Relaxed structures from a DFT study of the intrinsic stacking fault on (111) in a random zinc-blende Ga0.25In0.75As alloy

They can include metastable forms and reference structures, such as a clean host or a free molecule. Learned potentials proposed many of the starting structures, and made any amorphous part.

The alloy (72 As, 18 Ga and 54 In atoms), relaxed in r2SCAN:
144
Lattice="12.7196 -7.3436 0 0 14.6873 0 -2.1199 1.2239 20.7965" pbc="T T T"
Ga 8.569 2.393 0.439
Ga 12.654 2.419 0.383
In -0.004 2.485 0.4
In 10.603 6.071 0.414
In 4.163 9.797 0.384
In 2.074 13.433 0.412
In 8.52 -4.862 0.489
In 6.399 -1.176 0.525
Ga 10.588 -1.143 0.459
In 4.272 2.424 0.475
In 6.424 6.102 0.495
In 2.076 6.152 0.457
As 8.499 2.327 2.938
As -0.001 9.8 2.877
As 10.461 -1.188 2.959
As -0.006 2.456 3.026
As 4.244 9.821 3.015
As 2.211 -1.145 3.07
As 4.245 2.346 3.116
As 2.153 6.118 3.086
As 6.512 6.175 3.137
As 10.499 6.176 3.075
As 8.487 9.7 3.129
As 6.351 -1.11 3.172
Ga 8.463 0.015 3.834
Ga 4.25 0.013 3.923
In 6.407 3.643 3.889
In 10.586 3.656 3.854
In -0.055 7.329 3.876
In 2.102 11.036 3.874
In -0.017 14.689 3.936
In 10.601 -3.652 3.952
In 6.368 -3.648 3.952
In 2.12 3.646 3.965
In 4.307 7.373 3.95
Ga 8.514 7.384 3.977
As 8.491 -0.029 6.314
As 4.177 0.007 6.397
As 10.602 3.641 6.488
As 6.351 3.705 6.513
As 0.01 7.165 6.531
As 8.526 7.511 6.486
As 2.067 10.97 6.498
As 10.737 -3.714 6.603
As 2.039 3.731 6.594
As 4.394 7.438 6.579
As 6.363 10.923 6.582
As -0.135 14.745 6.563
In 8.53 -2.471 7.338
In 6.364 1.201 7.287
In 10.607 1.153 7.347
In 8.497 4.983 7.322
Ga 10.603 -6.069 7.377
In 2.055 1.231 7.433
Ga 0.018 4.845 7.432
In 4.217 4.955 7.425
In 2.121 8.499 7.409
Ga 6.44 8.592 7.362
In 4.202 12.233 7.363
In -0.02 12.258 7.415
As 6.387 8.616 9.839
As 10.716 -6.058 9.872
As 6.341 1.257 9.925
As 0.111 4.797 9.933
As 8.497 4.942 9.943
As 8.49 -2.406 9.965
As 10.606 1.176 9.975
As 2.081 8.417 10.041
As 0.112 12.253 10.047
As 4.083 12.32 9.998
As 2.006 1.156 10.084
As 4.112 4.966 10.059
In 8.542 -4.889 10.804
In 6.31 -1.209 10.813
Ga -0.004 2.444 10.795
In 4.182 2.454 10.84
In 8.498 2.471 10.839
Ga 2.05 6.083 10.843
In 6.337 6.168 10.811
In 10.653 6.153 10.833
In 4.205 9.794 10.796
In 10.688 -1.298 10.885
Ga 2.077 -1.198 10.863
In -0.009 9.764 10.92
As -0.125 2.464 13.308
As 1.955 6.194 13.329
As 2.092 13.467 13.331
As 6.398 -1.199 13.424
As 6.367 6.18 13.434
As 4.222 9.821 13.431
As 8.615 -4.875 13.457
As 10.712 -1.34 13.534
As 4.253 2.495 13.459
As 8.605 2.503 13.479
As 10.603 5.958 13.462
As -0.146 9.698 13.564
In 2.038 3.705 14.221
In 4.159 7.332 14.25
In 6.411 -3.676 14.285
Ga 10.634 -3.715 14.292
In 4.231 0.003 14.276
In 8.566 -0.001 14.284
In 6.426 3.712 14.328
Ga -0.051 7.318 14.295
In 2.033 11.014 14.314
In -0.045 14.68 14.289
Ga 10.603 3.652 14.357
In 8.546 7.32 14.37
As 10.606 -3.871 16.794
As -0.03 7.322 16.768
As 4.257 0.031 16.897
As 8.505 -0.016 16.896
As 2.155 3.662 16.855
As 10.583 3.779 16.863
As 4.218 7.342 16.877
As 6.344 11.006 16.903
As -0.109 14.618 16.949
As 6.529 3.765 16.959
As 8.596 7.247 17.011
As 1.95 11.129 16.956
In 2.069 1.194 17.746
In -0.024 4.847 17.696
In 6.4 8.525 17.733
Ga 10.603 8.497 17.74
In 2.071 8.596 17.731
In 8.527 -2.493 17.762
In 6.407 1.266 17.807
In 10.604 1.281 17.763
In 4.298 4.886 17.817
Ga 8.559 4.889 17.815
Ga -0.119 12.262 17.757
In 4.199 12.258 17.793
As 10.575 -6.098 20.231
As 8.487 4.773 20.337
As 0.036 4.917 20.333
As -0.183 12.162 20.264
As 4.232 -2.421 20.421
As 8.486 -2.26 20.408
As 2.122 1.191 20.368
As 10.492 1.282 20.433
As 2.134 8.527 20.365
As 6.385 8.595 20.352
As 6.459 1.276 20.453
As 4.401 4.803 20.465

The alloy (72 As, 18 Ga and 54 In atoms), relaxed in r2SCAN:
144
Lattice="12.7196 -7.3436 0 0 14.6873 0 0 -2.4479 20.7938" pbc="T T T"
In 2.078 -1.185 0.35
Ga 12.695 -4.837 0.445
In 12.699 2.42 0.431
In 6.3 6.11 0.429
In 10.655 6.138 0.411
In 4.184 9.774 0.444
In 8.532 -4.857 0.514
In 6.405 -1.259 0.492
Ga 10.681 -1.294 0.455
In 8.577 2.44 0.457
In 4.184 2.481 0.461
Ga 2.037 6.069 0.455
As 12.574 -4.883 2.949
As 10.609 -1.365 2.949
As 2.111 6.106 2.934
As 2.098 -1.21 2.987
As 6.372 6.143 3.049
As 6.367 -1.33 3.129
As 4.272 2.45 3.089
As 8.649 2.505 3.109
As 12.609 2.508 3.085
As 10.616 6.014 3.071
As 4.326 9.879 3.095
As 8.47 -4.791 3.164
Ga 10.579 -3.675 3.836
In 12.711 -7.34 3.947
Ga 6.376 -3.663 3.933
In 4.228 -0.03 3.944
In 8.529 -0.024 3.887
In 12.689 -0.019 3.86
In 2.054 3.629 3.894
In 6.44 3.686 3.948
In 4.223 7.364 3.885
In 8.512 7.358 3.94
In 2.094 11.033 3.933
Ga 10.632 3.718 3.976
As 10.612 -3.707 6.314
As 6.305 -3.668 6.404
As 8.474 0.037 6.512
As 12.716 -0.025 6.494
As 2.126 3.484 6.542
As 10.644 3.843 6.485
As 4.191 7.298 6.508
As 0.135 -0.048 6.598
As 4.155 0.053 6.579
As 6.518 3.755 6.577
As 8.492 7.246 6.574
As 1.984 11.076 6.56
In 10.651 -6.145 7.34
In 8.489 -2.467 7.291
In 10.613 1.318 7.332
In 0.004 4.828 7.345
In 4.177 -2.442 7.429
Ga 2.138 1.165 7.431
In 6.333 1.275 7.424
In 4.244 4.822 7.402
Ga 8.559 4.917 7.362
In 2.1 8.589 7.415
In 6.331 8.558 7.363
Ga 0.002 12.288 7.377
As 8.506 4.946 9.838
As 8.458 -2.405 9.931
As 2.231 1.127 9.931
As 0.114 12.303 9.87
As 10.606 -6.068 9.962
As 10.611 1.279 9.954
As 4.202 4.747 10.035
As 0.001 4.856 9.97
As 2.229 8.587 10.048
As 6.205 8.654 9.999
As 4.125 -2.513 10.079
As 6.231 1.296 10.06
In 8.429 -4.873 10.818
Ga 2.116 -1.227 10.787
In 6.296 -1.214 10.849
In 10.617 -1.195 10.846
Ga 4.172 2.413 10.841
In 8.45 2.502 10.827
In 6.326 6.126 10.788
In 10.661 6.135 10.792
In 0.053 9.829 10.843
In 0.089 2.38 10.873
In 2.111 6.093 10.91
Ga 4.196 9.821 10.865
As 1.996 -1.212 13.295
As 4.087 2.522 13.328
As 4.211 9.795 13.336
As 8.52 -4.87 13.43
As 6.354 6.151 13.42
As 10.743 6.15 13.441
As 6.361 -1.174 13.47
As 10.73 -1.173 13.486
As 0.117 2.334 13.52
As 8.487 2.506 13.454
As 0.005 9.627 13.472
As 1.98 6.016 13.553
In 4.141 0.037 14.232
In 6.351 -3.668 14.281
In 10.692 -3.678 14.293
Ga 0.045 -0.037 14.27
In 8.544 0.028 14.334
Ga 2.077 3.635 14.282
In 6.281 3.675 14.267
In 4.159 7.332 14.295
In 8.541 7.338 14.285
In 2.073 11.013 14.296
In 10.67 3.668 14.361
Ga 0.016 7.313 14.36
As 0.019 -0.182 16.768
As 2.093 3.637 16.755
As 10.638 -3.697 16.907
As 6.379 -3.633 16.904
As 4.231 0.007 16.868
As 6.328 3.711 16.898
As 8.478 7.336 16.903
As 0.005 7.444 16.863
As 4.076 7.445 16.933
As 8.649 0.087 16.963
As 10.723 3.624 16.999
As 2.007 10.973 16.96
Ga 10.696 1.257 17.728
Ga 2.032 8.606 17.729
In 10.668 -6.181 17.765
In 4.197 -2.463 17.757
In 8.543 -2.422 17.826
In 2.06 1.193 17.766
In 6.399 1.229 17.756
In 0.028 4.933 17.773
In 4.151 4.925 17.766
In 8.522 4.868 17.781
In 6.319 8.576 17.758
Ga 0.007 12.223 17.758
As 10.644 1.245 20.203
As 2.076 8.573 20.223
As 12.712 -9.589 20.262
As 10.707 -6.077 20.422
As 4.281 -2.436 20.381
As 6.378 1.177 20.385
As 1.987 1.277 20.436
As 0.002 4.778 20.444
As 4.049 4.804 20.412
As 8.465 4.913 20.411
As 6.361 8.522 20.378
As 8.647 -2.545 20.471

The alloy (72 As, 18 Ga and 54 In atoms), relaxed in r2SCAN:
144
Lattice="12.7196 -7.3436 0 0 14.6873 0 2.1199 1.2239 20.7931" pbc="T T T"
In 8.551 2.429 0.445
In 4.204 2.509 0.425
In 10.704 6.09 0.413
Ga 0.07 9.74 0.4
Ga 4.134 9.753 0.416
In 8.443 9.78 0.427
In 2.059 13.411 0.42
In 12.752 -4.881 0.464
In 6.334 -1.25 0.502
In 10.656 -1.182 0.489
In 6.308 6.147 0.467
Ga 2.081 6.201 0.473
As 12.719 2.324 2.906
As 4.211 9.799 2.906
As 4.226 2.481 3.047
As 1.965 6.153 2.968
As 8.499 9.818 3.048
As 12.727 -5.006 3.109
As 6.46 -1.134 3.137
As 10.593 -1.117 3.147
As 8.498 2.352 3.094
As 6.387 6.131 3.095
As 10.767 6.167 3.076
As 1.994 13.518 3.078
Ga 12.688 0.019 3.825
In 4.205 0.015 3.927
Ga 8.512 0.024 3.931
In 10.649 3.651 3.881
In 4.17 7.325 3.889
In 8.568 7.357 3.935
In 2.073 10.997 3.858
In 6.338 11.027 3.879
In 10.626 -3.647 3.955
In 2.102 3.692 3.963
In 6.373 3.654 3.957
Ga 12.741 7.375 3.981
As 12.725 -0.024 6.309
As 8.432 0.017 6.402
As 10.595 3.71 6.507
As 4.247 7.163 6.539
As 12.759 7.511 6.488
As 2.111 10.987 6.491
As 6.309 10.966 6.503
As 10.61 -3.762 6.584
As 4.097 0.061 6.558
As 2.249 3.632 6.611
As 6.283 3.73 6.588
As 8.643 7.428 6.568
In 12.767 -2.461 7.347
In 10.61 1.211 7.302
In 12.731 4.987 7.334
In 2.121 8.498 7.345
In 8.446 -2.45 7.354
In 6.294 1.231 7.424
Ga 2.117 1.275 7.379
Ga 4.259 4.84 7.429
In 8.46 4.951 7.428
In 6.369 8.492 7.4
Ga 10.677 8.592 7.363
In 4.216 12.259 7.404
As 10.624 8.617 9.839
As 2.228 1.288 9.873
As 10.578 1.262 9.941
As 4.35 4.795 9.93
As 8.323 -2.363 9.992
As 12.723 -2.4 9.972
As 12.728 4.945 9.955
As 6.322 8.412 10.033
As 2.117 8.521 9.97
As 4.345 12.255 10.036
As 6.245 1.156 10.077
As 8.352 4.962 10.062
In 12.777 -4.883 10.809
In 10.546 -1.206 10.828
Ga 4.235 2.44 10.789
Ga 6.293 6.079 10.838
In 10.569 6.173 10.823
In 8.443 9.797 10.785
In 2.171 13.499 10.832
Ga 6.314 -1.2 10.851
In 8.416 2.453 10.858
In 12.737 2.474 10.853
In 2.209 6.048 10.878
In 4.23 9.763 10.899
As 6.335 -1.226 13.318
As 4.122 2.454 13.3
As 6.211 6.188 13.324
As 10.646 -1.195 13.442
As 10.603 6.187 13.448
As 8.472 9.829 13.417
As 12.86 -4.865 13.462
As 8.496 2.497 13.48
As 12.856 2.505 13.492
As 2.246 6.007 13.525
As 4.101 9.694 13.541
As 2.128 13.306 13.46
In 6.27 3.702 14.232
In 10.65 -3.675 14.302
In 4.205 -0.017 14.291
In 8.464 -0.005 14.28
In 12.823 -0.002 14.298
Ga 2.172 3.632 14.279
In 10.676 3.718 14.339
Ga 4.209 7.316 14.27
In 8.395 7.354 14.262
In 6.275 11.006 14.293
In 12.788 7.328 14.364
Ga 2.143 10.999 14.352
As 4.233 7.321 16.739
As 2.151 3.476 16.776
As 10.57 -3.688 16.924
As 8.474 0.01 16.902
As 12.771 -0.023 16.913
As 6.361 3.66 16.868
As 8.438 7.382 16.892
As 2.136 11.126 16.857
As 6.189 11.109 16.932
As 4.144 -0.087 16.954
As 10.784 3.777 16.971
As 12.842 7.258 17.003
In 12.78 -2.521 17.738
Ga 2.142 1.159 17.707
In 10.638 1.253 17.749
In 4.201 4.882 17.736
In 8.52 4.904 17.75
In 2.171 8.626 17.739
In 8.406 -2.452 17.812
In 6.302 1.193 17.776
Ga 12.845 4.9 17.799
In 10.646 8.514 17.766
In 6.278 8.607 17.793
Ga 4.159 12.246 17.784
As 2.153 1.271 20.184
As 12.898 4.8 20.308
As 4.215 12.123 20.316
As 12.722 -2.433 20.378
As 6.324 1.231 20.405
As 10.598 1.18 20.371
As 8.513 4.902 20.377
As 4.215 5.099 20.387
As 10.618 8.516 20.392
As 2.227 8.626 20.401
As 8.303 12.15 20.447
As 6.224 8.615 20.456

The alloy (72 As, 18 Ga and 54 In atoms), relaxed in r2SCAN:
144
Lattice="12.7196 -7.3436 0 0 14.6873 0 0 -2.4479 20.7943" pbc="T T T"
In 10.649 -6.09 0.446
In 2.069 1.248 0.369
Ga 10.67 1.251 0.444
In 8.544 4.835 0.415
In 12.704 4.836 0.357
In 4.157 4.934 0.445
Ga 2.053 8.565 0.39
In 4.212 12.184 0.433
In 8.559 -2.433 0.491
Ga 12.692 -2.393 0.466
In 6.394 1.236 0.452
In 6.313 8.594 0.471
As 2.102 8.578 2.872
As 12.586 -2.491 2.965
As 2.108 1.175 2.997
As 10.594 1.398 2.957
As 12.622 4.873 3.019
As 10.633 -6.004 3.094
As 8.485 -2.553 3.138
As 4.34 -2.535 3.085
As 6.356 1.22 3.074
As 4.235 4.885 3.076
As 8.627 4.87 3.06
As 6.378 8.68 3.11
In 12.684 0.022 3.814
Ga 6.385 -3.673 3.922
Ga 10.579 -3.668 3.869
In 4.232 -0.04 3.94
In 8.526 0.003 3.881
In 2.055 3.633 3.913
In 6.434 3.695 3.942
Ga 10.633 3.716 3.92
In 4.219 7.383 3.881
In 8.515 7.365 3.936
In 2.087 11.007 3.892
In -0.001 -0.012 3.981
As 6.315 -3.65 6.404
As 10.606 -3.708 6.35
As 8.473 0.056 6.516
As 10.644 3.837 6.454
As 0.002 7.329 6.465
As 4.195 7.32 6.513
As 1.979 11.062 6.534
As 0.138 -0.068 6.63
As 4.154 0.061 6.581
As 2.13 3.481 6.563
As 6.514 3.771 6.576
As 8.493 7.249 6.577
In 8.491 -2.447 7.306
In 10.623 1.321 7.326
In 0.007 4.84 7.341
In 10.654 -6.152 7.357
In 4.169 -2.443 7.411
Ga 2.137 1.16 7.446
In 6.329 1.288 7.423
In 4.242 4.839 7.404
Ga 8.564 4.916 7.351
In 2.096 8.589 7.421
In 6.339 8.574 7.365
Ga 0 12.265 7.377
As 8.512 4.94 9.828
As 8.457 -2.405 9.945
As 2.231 1.12 9.943
As 10.616 1.274 9.949
As 0.115 12.287 9.87
As 10.608 -6.079 9.98
As 4.205 4.747 10.038
As 0.003 4.855 9.97
As 6.211 8.654 10
As 4.122 -2.517 10.064
As 6.226 1.295 10.058
As 2.229 8.584 10.052
In 8.432 -4.875 10.83
Ga 2.115 -1.237 10.788
In 6.288 -1.215 10.844
In 10.62 -1.195 10.85
Ga 4.171 2.413 10.847
In 8.451 2.498 10.814
In 6.334 6.123 10.783
In 10.663 6.12 10.8
In 0.089 2.38 10.883
In 2.113 6.091 10.912
In 0.052 9.821 10.851
Ga 4.2 9.821 10.857
As 1.997 -1.221 13.298
As 4.081 2.525 13.335
As 4.221 9.802 13.326
As 8.526 -4.867 13.444
As 8.479 2.509 13.439
As 10.741 6.136 13.449
As 6.358 6.157 13.415
As 6.356 -1.17 13.464
As 10.73 -1.166 13.489
As 0.118 2.332 13.533
As 0.003 9.626 13.479
As 1.981 6.022 13.553
In 4.137 0.036 14.234
In 6.356 -3.661 14.286
In 10.697 -3.67 14.303
Ga 0.044 -0.051 14.273
In 8.538 0.035 14.322
Ga 2.074 3.645 14.292
In 6.278 3.681 14.258
In 4.163 7.341 14.283
In 8.544 7.335 14.291
In 2.081 10.999 14.296
In 10.658 3.649 14.372
Ga 0.018 7.314 14.365
As 0.018 -0.219 16.768
As 2.093 3.654 16.767
As 10.643 -3.692 16.919
As 6.382 -3.632 16.911
As 4.222 -0.01 16.872
As 8.63 0.086 16.95
As 6.326 3.705 16.889
As 8.483 7.317 16.912
As 0.008 7.432 16.87
As 4.088 7.45 16.919
As 10.703 3.573 17.013
As 2.017 10.929 16.96
In 10.677 -6.186 17.737
In 2.049 1.198 17.727
In 6.382 1.228 17.748
In 6.329 8.576 17.75
Ga 0.002 12.156 17.722
In 4.185 -2.483 17.759
In 8.542 -2.408 17.819
Ga 10.686 1.203 17.753
In 8.518 4.847 17.787
In 0.024 4.942 17.802
In 4.169 4.944 17.754
Ga 2.042 8.571 17.755
As 10.624 1.068 20.231
As 12.708 4.858 20.197
As 2.102 8.429 20.255
As 6.412 -6.084 20.361
As 10.738 -6.049 20.374
As 4.241 -2.454 20.375
As 1.959 1.321 20.373
As 6.318 1.26 20.369
As 8.476 4.897 20.411
As 4.096 4.98 20.393
As 8.634 -2.376 20.459
As 12.716 -2.446 20.479

The alloy (72 As, 18 Ga and 54 In atoms), relaxed in r2SCAN:
144
Lattice="12.7196 -7.3436 0 0 14.6873 0 2.1199 1.2239 20.7924" pbc="T T T"
In 10.674 -6.113 0.426
Ga 10.666 1.192 0.449
In 2.048 1.254 0.425
In 8.512 4.841 0.396
In 4.153 4.928 0.399
In 12.723 4.875 0.391
Ga 2.029 8.554 0.433
In 4.192 12.197 0.384
In 8.566 -2.394 0.466
Ga 12.726 -2.363 0.464
In 6.414 1.222 0.486
In 6.307 8.562 0.458
As 1.984 8.533 2.939
As 12.743 -2.323 2.963
As 10.608 1.136 2.971
As 4.239 4.841 3.019
As 8.49 4.879 3.031
As 4.207 12.217 3.016
As 8.505 -2.335 3.105
As 6.471 1.14 3.121
As 2.006 1.191 3.072
As 12.705 5.067 3.057
As 6.358 8.546 3.088
As 10.746 8.547 3.069
Ga 12.682 0.007 3.781
In 10.652 -3.635 3.915
In 4.209 -0.006 3.919
Ga 8.54 0.01 3.884
In 10.631 3.647 3.878
In 4.166 7.306 3.911
In 8.558 7.349 3.929
In 2.059 11.009 3.889
In 6.365 11.038 3.913
In 6.374 3.64 3.952
In 2.094 3.678 3.952
Ga 12.735 7.394 3.969
As 12.713 -0.041 6.284
As 8.453 0.025 6.376
As 10.582 3.707 6.512
As 12.759 7.509 6.487
As 2.113 10.987 6.523
As 6.333 10.989 6.539
As 10.624 -3.764 6.56
As 4.102 0.056 6.556
As 2.247 3.616 6.61
As 6.276 3.739 6.587
As 4.246 7.16 6.562
As 8.638 7.433 6.568
In 12.771 -2.467 7.348
In 10.621 1.21 7.306
In 12.722 4.985 7.337
In 2.105 8.488 7.341
In 8.48 -2.432 7.359
In 6.307 1.231 7.404
Ga 2.119 1.264 7.381
Ga 4.249 4.836 7.436
In 8.453 4.956 7.432
In 6.369 8.503 7.408
Ga 10.678 8.594 7.354
In 4.224 12.262 7.423
As 10.623 8.622 9.83
As 2.233 1.28 9.872
As 10.583 1.263 9.943
As 4.349 4.792 9.936
As 8.337 -2.355 9.996
As 12.726 -2.401 9.973
As 12.726 4.949 9.959
As 6.325 8.418 10.041
As 2.116 8.518 9.97
As 6.25 1.157 10.06
As 8.349 4.968 10.065
As 4.35 12.258 10.054
In 12.778 -4.889 10.799
In 10.553 -1.202 10.837
Ga 4.238 2.434 10.784
In 8.415 2.455 10.847
Ga 6.289 6.083 10.844
In 10.566 6.18 10.82
In 8.448 9.803 10.789
In 2.171 13.496 10.845
Ga 6.323 -1.192 10.853
In 12.74 2.476 10.854
In 2.209 6.047 10.883
In 4.227 9.761 10.906
As 6.341 -1.218 13.321
As 4.114 2.444 13.293
As 6.199 6.193 13.33
As 10.641 -1.197 13.449
As 10.594 6.188 13.445
As 8.475 9.829 13.422
As 12.856 -4.885 13.45
As 8.482 2.498 13.468
As 12.849 2.498 13.493
As 2.237 5.999 13.53
As 2.122 13.297 13.475
As 4.096 9.692 13.551
In 6.256 3.702 14.221
In 10.664 -3.679 14.298
In 4.204 -0.022 14.296
In 8.468 0.007 14.294
In 12.818 -0.007 14.304
Ga 2.16 3.619 14.267
In 10.664 3.714 14.32
Ga 4.194 7.313 14.286
In 8.39 7.353 14.267
In 6.278 11.012 14.286
In 12.779 7.315 14.379
Ga 2.133 10.988 14.362
As 2.136 3.458 16.76
As 4.216 7.323 16.758
As 10.612 -3.685 16.919
As 8.49 0.04 16.919
As 12.766 -0.023 16.918
As 6.344 3.668 16.855
As 10.764 3.778 16.949
As 8.443 7.383 16.899
As 2.125 11.113 16.868
As 6.212 11.132 16.924
As 4.15 -0.087 16.962
As 12.832 7.241 17.022
Ga 2.136 1.144 17.701
In 4.17 4.865 17.716
In 8.503 4.896 17.737
In 12.807 -2.51 17.766
In 8.455 -2.439 17.772
In 6.303 1.211 17.775
In 10.658 1.277 17.776
Ga 12.816 4.876 17.8
In 10.646 8.525 17.772
In 2.149 8.621 17.778
In 6.279 8.625 17.753
Ga 4.157 12.237 17.763
As 2.129 1.192 20.168
As 12.755 4.732 20.298
As 4.204 12.087 20.263
As 8.535 -2.422 20.388
As 12.875 -2.374 20.412
As 6.353 1.249 20.396
As 10.747 1.309 20.403
As 8.428 4.905 20.354
As 4.075 4.979 20.36
As 2.119 8.572 20.446
As 10.604 8.572 20.391
As 6.191 8.656 20.393

The alloy (72 As, 18 Ga and 54 In atoms), relaxed in r2SCAN:
144
Lattice="12.7196 -7.3436 0 0 14.6873 0 -2.1199 1.2239 20.7945" pbc="T T T"
In 0.002 12.181 0.32
In 10.62 -6.112 0.425
In 2.091 1.244 0.437
Ga 10.642 1.197 0.432
In 4.155 4.938 0.43
Ga 0.001 4.951 0.408
Ga 2.058 8.559 0.411
In 4.2 12.218 0.429
In 8.569 -2.403 0.474
In 6.397 1.21 0.506
In 8.516 4.877 0.454
In 6.339 8.56 0.459
As 10.474 1.184 2.94
As 0.005 4.858 2.882
As 2.121 8.579 2.904
As -0.017 12.241 2.963
As 4.248 -2.336 3.078
As 8.507 -2.329 3.115
As 2.22 1.151 3.086
As 4.235 4.899 3.056
As 8.479 5.048 3.108
As 10.511 8.533 3.071
As 6.494 8.55 3.093
As 6.362 1.12 3.15
In -0.034 7.314 3.835
In 10.625 -3.665 3.947
In 6.378 -3.639 3.946
Ga 4.261 -0.004 3.913
Ga 8.468 0.01 3.866
In 2.104 3.654 3.919
In 6.377 3.667 3.921
In 10.58 3.664 3.882
In 4.277 7.383 3.908
In 2.116 11.03 3.873
In -0.015 14.684 3.928
Ga 8.505 7.395 3.963
As 8.49 -0.026 6.349
As 4.189 0.015 6.398
As 10.602 3.645 6.518
As 6.332 3.725 6.548
As 0.022 7.153 6.505
As 8.518 7.52 6.483
As 2.084 10.972 6.505
As 10.748 -3.729 6.605
As 2.025 3.736 6.563
As 4.378 7.447 6.551
As 6.371 10.931 6.584
As -0.137 14.735 6.561
In 8.543 -2.475 7.345
In 10.624 1.148 7.345
In 6.365 1.216 7.311
In 8.491 4.993 7.334
Ga 6.427 8.595 7.349
Ga 10.602 -6.079 7.381
In 2.054 1.236 7.413
Ga 0.018 4.843 7.431
In 4.189 4.972 7.423
In 2.115 8.501 7.408
In 4.214 12.244 7.369
In -0.008 12.252 7.422
As 6.38 8.614 9.825
As 10.713 -6.063 9.873
As 6.338 1.263 9.947
As 0.109 4.798 9.932
As 4.088 -2.36 10.004
As 8.491 -2.41 9.971
As 10.609 1.173 9.973
As 8.493 4.948 9.957
As 2.077 8.418 10.04
As 2.005 1.161 10.066
As 4.101 4.972 10.059
As 0.115 12.255 10.052
In 8.535 -4.896 10.8
In 6.316 -1.207 10.826
Ga -0.004 2.44 10.785
In 4.173 2.459 10.845
In 8.505 2.473 10.846
Ga 2.045 6.085 10.846
In 6.327 6.173 10.815
In 10.655 6.151 10.843
In 4.206 9.795 10.785
In 10.688 -1.299 10.887
Ga 2.08 -1.19 10.858
In -0.01 9.764 10.922
As -0.119 2.449 13.297
As 1.958 6.193 13.331
As 2.1 13.471 13.325
As 6.41 -1.198 13.438
As 6.363 6.184 13.44
As 4.239 9.819 13.417
As 8.619 -4.886 13.451
As 10.72 -1.345 13.535
As 4.245 2.496 13.465
As 8.614 2.5 13.489
As 10.61 5.951 13.473
As -0.139 9.693 13.564
In 2.025 3.705 14.226
In 6.421 -3.678 14.289
Ga 10.643 -3.727 14.271
In 4.236 0.002 14.282
In 8.581 -0.003 14.305
In 6.424 3.712 14.317
Ga -0.045 7.314 14.296
In 4.154 7.341 14.259
In 2.048 11.01 14.283
In -0.038 14.67 14.301
Ga 10.614 3.645 14.371
In 8.55 7.314 14.377
As 10.613 -3.886 16.765
As -0.029 7.323 16.769
As 4.25 0.03 16.906
As 8.521 -0.019 16.921
As 2.112 3.67 16.861
As 6.51 3.773 16.946
As 10.599 3.772 16.879
As 4.194 7.366 16.889
As 6.354 11.001 16.909
As 1.973 11.126 16.918
As 8.597 7.243 17.02
As -0.102 14.605 16.966
In 8.552 -2.515 17.744
In 2.065 1.203 17.749
In -0.064 4.859 17.717
In 6.398 8.516 17.731
Ga 10.61 8.498 17.734
In 6.407 1.272 17.778
In 10.624 1.28 17.791
In 4.266 4.894 17.776
Ga 8.556 4.876 17.794
In 2.044 8.621 17.752
Ga -0.073 12.239 17.754
In 4.204 12.247 17.786
As 10.605 8.547 20.214
As -0.003 12.09 20.249
As 8.482 4.734 20.286
As 6.355 8.562 20.341
As 4.288 -2.418 20.407
As 8.62 -2.385 20.383
As 2.126 1.239 20.364
As 6.489 1.301 20.405
As 4.202 4.91 20.404
As -0.144 4.967 20.357
As 1.978 8.655 20.392
As 10.601 1.23 20.464
